Relaxed structures from a DFT study of gaseous MoO2(NMe2)2; name: bis(dimethylamido)dioxomolybdenum

They can include metastable forms and fragments. An ion may have rearranged or come apart. Learned potentials proposed many of the starting structures.

The neutral form of MoO2(NMe2)2 (4 C, 12 H, 1 Mo, 2 N and 2 O atoms, singlet), relaxed in ωB97X-D3(BJ):
21
pbc="F F F"
Mo 1.058 0.586 0.528
O 1.774 0.037 1.953
O 1.781 1.936 -0.18
C -1.54 0.39 1.972
N -0.773 1.035 0.919
C -1.537 1.983 0.125
H -0.894 -0.263 2.575
H -2.361 -0.22 1.551
H -1.987 1.147 2.643
H -2.358 1.478 -0.418
H -1.983 2.76 0.773
H -0.889 2.481 -0.609
C 1.078 -0.632 -2.189
N 1.107 -0.851 -0.753
C 1.079 -2.252 -0.367
H 0.136 -1.009 -2.631
H 1.166 0.439 -2.418
H 1.918 -1.158 -2.678
H 1.169 -2.353 0.724
H 0.138 -2.736 -0.688
H 1.919 -2.798 -0.833

The cation of MoO2(NMe2)2 (4 C, 12 H, 1 Mo, 2 N and 2 O atoms, charge +1, doublet), relaxed in ωB97X-D3(BJ):
21
pbc="F F F"
Mo 1.135 0.343 0.668
O 1.551 -0.338 2.137
O 2.09 1.627 0.186
C -1.725 0.515 1.813
N -0.795 1.06 0.849
C -1.249 2.209 0.098
H -1.305 -0.366 2.313
H -2.673 0.26 1.308
H -1.95 1.292 2.568
H -2.227 1.991 -0.365
H -1.394 3.053 0.799
H -0.516 2.5 -0.664
C 0.775 -2.393 -0.414
N 0.967 -0.971 -0.704
C 1.234 -0.676 -2.113
H 1.661 -2.961 -0.742
H 0.622 -2.554 0.661
H -0.104 -2.763 -0.968
H 1.412 0.398 -2.259
H 2.121 -1.237 -2.448
H 0.37 -0.99 -2.721

The anion of MoO2(NMe2)2 (4 C, 12 H, 1 Mo, 2 N and 2 O atoms, charge -1, doublet), relaxed in ωB97X-D3(BJ):
21
pbc="F F F"
Mo 1.067 0.618 0.724
O 2.101 -0.325 1.738
O 1.359 2.318 0.61
C -1.32 0.401 2.518
N -0.873 0.283 1.151
C -1.931 0.57 0.214
H -0.499 0.153 3.211
H -2.163 -0.293 2.735
H -1.675 1.427 2.77
H -2.787 -0.134 0.328
H -2.343 1.598 0.342
H -1.557 0.492 -0.818
C 2.003 0.012 -2.055
N 0.948 -0.23 -1.101
C 0.325 -1.514 -1.303
H 1.623 -0.021 -3.101
H 2.444 1.008 -1.893
H 2.827 -0.737 -1.989
H -0.46 -1.68 -0.55
H -0.14 -1.593 -2.313
H 1.05 -2.355 -1.218
